Relaxed structures from a DFT study of CH3CHCH3 adsorbed on N/Ti-terminated TiN(100)

They can include metastable forms and reference structures, such as a clean host or a free molecule. Learned potentials proposed many of the starting structures, and made any amorphous part.

A slab (C3H7N48Ti48), relaxed in rev-vdW-DF2 with the first 48 atoms held:
106
Lattice="10.7848 0 0 -4.148 9.9552 0 0 0 22.5" pbc="T T F"
N 0.01 0 6
Ti 2.084 0.415 6
N 4.158 0.83 6
Ti 6.232 1.244 6
N 8.306 1.659 6
Ti -0.405 2.074 6
N 1.669 2.489 6
Ti 3.743 2.904 6
N 5.817 3.318 6
Ti 7.891 3.733 6
N -0.82 4.148 6
Ti 1.254 4.563 6
N 3.328 4.978 6
Ti 5.402 5.392 6
N 7.476 5.807 6
Ti -1.234 6.222 6
N 0.84 6.637 6
Ti 2.914 7.052 6
N 4.988 7.466 6
Ti 7.062 7.881 6
N -1.649 8.296 6
Ti 0.425 8.711 6
N 2.499 9.126 6
Ti 4.573 9.54 6
Ti 0.01 0 8.115
N 2.084 0.415 8.115
Ti 4.158 0.83 8.115
N 6.232 1.244 8.115
Ti 8.306 1.659 8.115
N -0.405 2.074 8.115
Ti 1.669 2.489 8.115
N 3.743 2.904 8.115
Ti 5.817 3.318 8.115
N 7.891 3.733 8.115
Ti -0.82 4.148 8.115
N 1.254 4.563 8.115
Ti 3.328 4.978 8.115
N 5.402 5.392 8.115
Ti 7.476 5.807 8.115
N -1.234 6.222 8.115
Ti 0.84 6.637 8.115
N 2.914 7.052 8.115
Ti 4.988 7.466 8.115
N 7.062 7.881 8.115
Ti -1.649 8.296 8.115
N 0.425 8.711 8.115
Ti 2.499 9.126 8.115
N 4.573 9.54 8.115
N 0.01 0 10.246
Ti 2.049 0.404 10.225
N 4.153 0.828 10.245
Ti 6.24 1.25 10.222
N 8.309 1.657 10.244
Ti -0.401 2.038 10.224
N 1.669 2.489 10.247
Ti 3.747 2.908 10.225
N 5.818 3.318 10.242
Ti 7.889 3.724 10.222
N -0.819 4.142 10.245
Ti 1.257 4.568 10.226
N 3.329 4.977 10.245
Ti 5.4 5.387 10.225
N 7.476 5.813 10.245
Ti -1.231 6.231 10.22
N 0.839 6.637 10.242
Ti 2.91 7.047 10.225
N 4.988 7.466 10.247
Ti 7.058 7.917 10.224
N -1.652 8.298 10.245
Ti 0.417 8.704 10.22
N 2.504 9.127 10.245
Ti 4.607 9.551 10.224
Ti 4.163 0.831 12.232
Ti 8.306 1.659 12.24
Ti 1.669 2.485 12.245
Ti 5.819 3.317 12.238
Ti -0.82 4.153 12.232
Ti 3.328 4.978 12.241
Ti 7.477 5.802 12.232
Ti 0.837 6.638 12.238
Ti 4.991 7.468 12.244
Ti -1.651 8.297 12.239
Ti 2.494 9.123 12.232
N 2.094 0.415 12.362
N 6.232 1.242 12.384
N -0.405 2.088 12.363
N 3.743 2.901 12.387
N 7.893 3.734 12.385
N 1.253 4.562 12.387
N 5.405 5.394 12.387
N -1.236 6.221 12.385
N 2.914 7.053 12.387
N 7.065 7.872 12.362
N 0.425 8.713 12.385
N 4.56 9.535 12.365
Ti 0.008 0.002 12.477
C 10.693 0.088 14.681
H 9.764 0.678 14.832
H 1.159 1.878 14.921
H 5.459 8.154 14.965
H 2.023 0.346 15.188
H 7.214 8.025 15.208
C 1.054 0.855 15.336
C 6.345 8.689 15.359
H 0.915 0.976 16.429
H 6.194 8.781 16.454

A slab (C3H7N48Ti48), relaxed in rev-vdW-DF2 with the first 48 atoms held:
106
Lattice="10.7848 0 0 -4.148 9.9552 0 0 0 22.5" pbc="T T F"
N 0.01 0 6
Ti 2.084 0.415 6
N 4.158 0.83 6
Ti 6.232 1.244 6
N 8.306 1.659 6
Ti -0.405 2.074 6
N 1.669 2.489 6
Ti 3.743 2.904 6
N 5.817 3.318 6
Ti 7.891 3.733 6
N -0.82 4.148 6
Ti 1.254 4.563 6
N 3.328 4.978 6
Ti 5.402 5.392 6
N 7.476 5.807 6
Ti -1.234 6.222 6
N 0.84 6.637 6
Ti 2.914 7.052 6
N 4.988 7.466 6
Ti 7.062 7.881 6
N -1.649 8.296 6
Ti 0.425 8.711 6
N 2.499 9.126 6
Ti 4.573 9.54 6
Ti 0.01 0 8.115
N 2.084 0.415 8.115
Ti 4.158 0.83 8.115
N 6.232 1.244 8.115
Ti 8.306 1.659 8.115
N -0.405 2.074 8.115
Ti 1.669 2.489 8.115
N 3.743 2.904 8.115
Ti 5.817 3.318 8.115
N 7.891 3.733 8.115
Ti -0.82 4.148 8.115
N 1.254 4.563 8.115
Ti 3.328 4.978 8.115
N 5.402 5.392 8.115
Ti 7.476 5.807 8.115
N -1.234 6.222 8.115
Ti 0.84 6.637 8.115
N 2.914 7.052 8.115
Ti 4.988 7.466 8.115
N 7.062 7.881 8.115
Ti -1.649 8.296 8.115
N 0.425 8.711 8.115
Ti 2.499 9.126 8.115
N 4.573 9.54 8.115
Ti 2.081 0.405 10.221
N 4.158 0.825 10.244
Ti 6.234 1.249 10.226
N 8.305 1.659 10.244
Ti -0.408 2.067 10.223
N 1.668 2.494 10.244
Ti 3.746 2.917 10.223
N 5.815 3.318 10.242
Ti 7.884 3.728 10.223
N -0.82 4.149 10.247
Ti 1.254 4.599 10.227
N 3.325 4.98 10.244
Ti 5.391 5.385 10.225
N 7.481 5.809 10.245
Ti -1.202 6.234 10.225
Ti 2.879 7.04 10.224
N 4.982 7.465 10.244
Ti 7.07 7.888 10.219
N -1.646 8.294 10.245
Ti 0.429 8.675 10.226
N 2.498 9.125 10.246
Ti 4.574 9.545 10.227
N -4.138 9.954 10.241
N 0.841 6.637 10.252
Ti 4.157 0.836 12.23
Ti 8.305 1.659 12.24
Ti 1.668 2.484 12.23
Ti 5.814 3.319 12.239
Ti -0.821 4.15 12.239
Ti 7.47 5.806 12.233
Ti 4.993 7.469 12.229
Ti -1.649 8.294 12.24
Ti 2.498 9.125 12.249
Ti -4.137 9.954 12.237
Ti 3.328 4.979 12.252
N 2.931 7.057 12.336
N 2.084 0.415 12.385
N 6.229 1.244 12.388
N -0.405 2.075 12.387
N 3.739 2.902 12.385
N 7.891 3.734 12.386
N 1.249 4.551 12.359
N 5.404 5.395 12.386
N -1.242 6.219 12.385
N 7.061 7.879 12.383
N 0.418 8.72 12.359
N 4.573 9.539 12.388
Ti 0.845 6.637 12.476
H 3.138 5.724 14.697
C 1.177 6.704 14.676
H 2.601 8.37 14.703
H 1.764 4.606 14.971
H 0.9 8.864 14.979
H 0.171 6.498 15.098
C 2.135 5.622 15.172
C 1.637 8.071 15.178
H 2.336 5.693 16.262
H 1.848 8.08 16.267

A slab (C3H7N48Ti48), relaxed in rev-vdW-DF2 with the first 48 atoms held:
106
Lattice="10.7848 0 0 -4.148 9.9552 0 0 0 22.5" pbc="T T F"
N 0.01 0 6
Ti 2.084 0.415 6
N 4.158 0.83 6
Ti 6.232 1.244 6
N 8.306 1.659 6
Ti -0.405 2.074 6
N 1.669 2.489 6
Ti 3.743 2.904 6
N 5.817 3.318 6
Ti 7.891 3.733 6
N -0.82 4.148 6
Ti 1.254 4.563 6
N 3.328 4.978 6
Ti 5.402 5.392 6
N 7.476 5.807 6
Ti -1.234 6.222 6
N 0.84 6.637 6
Ti 2.914 7.052 6
N 4.988 7.466 6
Ti 7.062 7.881 6
N -1.649 8.296 6
Ti 0.425 8.711 6
N 2.499 9.126 6
Ti 4.573 9.54 6
Ti 0.01 0 8.115
N 2.084 0.415 8.115
Ti 4.158 0.83 8.115
N 6.232 1.244 8.115
Ti 8.306 1.659 8.115
N -0.405 2.074 8.115
Ti 1.669 2.489 8.115
N 3.743 2.904 8.115
Ti 5.817 3.318 8.115
N 7.891 3.733 8.115
Ti -0.82 4.148 8.115
N 1.254 4.563 8.115
Ti 3.328 4.978 8.115
N 5.402 5.392 8.115
Ti 7.476 5.807 8.115
N -1.234 6.222 8.115
Ti 0.84 6.637 8.115
N 2.914 7.052 8.115
Ti 4.988 7.466 8.115
N 7.062 7.881 8.115
Ti -1.649 8.296 8.115
N 0.425 8.711 8.115
Ti 2.499 9.126 8.115
N 4.573 9.54 8.115
Ti 2.088 0.379 10.226
N 4.157 0.829 10.246
Ti 6.233 1.249 10.227
N 8.306 1.658 10.241
Ti -0.408 2.064 10.221
N 1.669 2.484 10.244
Ti 3.745 2.908 10.226
N 5.816 3.318 10.244
Ti 7.887 3.726 10.223
N -0.821 4.153 10.244
Ti 1.257 4.576 10.223
N 3.326 4.978 10.242
Ti 5.395 5.387 10.223
N 7.476 5.808 10.247
Ti -1.235 6.258 10.226
N 0.836 6.639 10.244
Ti 2.902 7.044 10.225
N 4.992 7.468 10.245
Ti 7.094 7.893 10.225
Ti 0.39 8.699 10.224
N 2.493 9.124 10.244
Ti 4.581 9.547 10.219
N -4.135 9.953 10.245
N -1.649 8.296 10.252
Ti 4.157 0.829 12.249
Ti 8.306 1.658 12.237
Ti 1.667 2.494 12.23
Ti 5.815 3.318 12.24
Ti -0.821 4.142 12.23
Ti 3.325 4.978 12.239
Ti 7.475 5.809 12.239
Ti 4.981 7.465 12.232
Ti 2.504 9.128 12.229
Ti -4.138 9.953 12.24
Ti 0.838 6.638 12.251
N 0.441 8.716 12.336
N 2.077 0.424 12.359
N 6.232 1.243 12.388
N -0.405 2.074 12.385
N 3.739 2.903 12.388
N 7.891 3.734 12.387
N 1.25 4.561 12.385
N 5.402 5.393 12.386
N -1.241 6.21 12.359
N 2.915 7.054 12.386
N 7.054 7.878 12.384
N 4.572 9.538 12.383
Ti -1.645 8.296 12.475
H 4.247 0.071 14.712
H 0.635 7.372 14.704
C -1.324 8.358 14.676
H 2.545 0.562 14.979
H -0.744 6.259 14.973
H -2.331 8.153 15.093
C -0.371 7.274 15.176
C -0.866 9.725 15.181
H -0.175 7.344 16.266
H -0.661 9.732 16.271

A slab (C3H7N48Ti48), relaxed in rev-vdW-DF2 with the first 48 atoms held:
106
Lattice="10.7848 0 0 -4.148 9.9552 0 0 0 22.5" pbc="T T F"
N 0.01 0 6
Ti 2.084 0.415 6
N 4.158 0.83 6
Ti 6.232 1.244 6
N 8.306 1.659 6
Ti -0.405 2.074 6
N 1.669 2.489 6
Ti 3.743 2.904 6
N 5.817 3.318 6
Ti 7.891 3.733 6
N -0.82 4.148 6
Ti 1.254 4.563 6
N 3.328 4.978 6
Ti 5.402 5.392 6
N 7.476 5.807 6
Ti -1.234 6.222 6
N 0.84 6.637 6
Ti 2.914 7.052 6
N 4.988 7.466 6
Ti 7.062 7.881 6
N -1.649 8.296 6
Ti 0.425 8.711 6
N 2.499 9.126 6
Ti 4.573 9.54 6
Ti 0.01 0 8.115
N 2.084 0.415 8.115
Ti 4.158 0.83 8.115
N 6.232 1.244 8.115
Ti 8.306 1.659 8.115
N -0.405 2.074 8.115
Ti 1.669 2.489 8.115
N 3.743 2.904 8.115
Ti 5.817 3.318 8.115
N 7.891 3.733 8.115
Ti -0.82 4.148 8.115
N 1.254 4.563 8.115
Ti 3.328 4.978 8.115
N 5.402 5.392 8.115
Ti 7.476 5.807 8.115
N -1.234 6.222 8.115
Ti 0.84 6.637 8.115
N 2.914 7.052 8.115
Ti 4.988 7.466 8.115
N 7.062 7.881 8.115
Ti -1.649 8.296 8.115
N 0.425 8.711 8.115
Ti 2.499 9.126 8.115
N 4.573 9.54 8.115
N 0.008 0 10.242
Ti 2.076 0.41 10.223
N 4.157 0.83 10.247
Ti 6.231 1.281 10.226
N 8.303 1.661 10.244
Ti -0.416 2.067 10.225
N 1.673 2.49 10.245
Ti 3.776 2.915 10.225
Ti 7.856 3.721 10.224
N -0.825 4.146 10.244
Ti 1.263 4.569 10.219
N 3.332 4.976 10.245
Ti 5.406 5.357 10.225
N 7.475 5.807 10.246
Ti -1.234 6.226 10.227
N 0.839 6.636 10.241
Ti 2.91 7.041 10.221
N 4.988 7.462 10.244
Ti 7.063 7.885 10.226
N -1.65 8.296 10.244
Ti 0.421 8.704 10.223
N 2.498 9.131 10.244
Ti 4.575 9.553 10.223
N 5.818 3.318 10.252
Ti 0.006 0 12.239
Ti 4.157 0.831 12.239
Ti 1.663 2.487 12.232
Ti -0.815 4.151 12.229
Ti 3.328 4.976 12.24
Ti 7.476 5.806 12.249
Ti 0.84 6.635 12.237
Ti 4.986 7.472 12.23
Ti -1.651 8.296 12.24
Ti 2.498 9.12 12.23
Ti 8.305 1.66 12.251
N 7.907 3.738 12.336
N 2.083 0.416 12.386
N 6.226 1.233 12.359
N -0.403 2.077 12.386
N 3.735 2.9 12.384
N 1.254 4.561 12.383
N 5.396 5.402 12.358
N -1.234 6.221 12.388
N 2.914 7.052 12.385
N 7.058 7.88 12.388
N 0.424 8.712 12.387
N 4.568 9.538 12.385
Ti 5.822 3.319 12.476
H 8.102 2.395 14.704
C 6.145 3.384 14.676
H 7.574 5.047 14.708
H 6.722 1.284 14.976
H 5.874 5.545 14.976
H 5.137 3.183 15.095
C 7.096 2.299 15.177
C 6.608 4.75 15.179
H 7.293 2.371 16.266
H 6.814 4.759 16.269
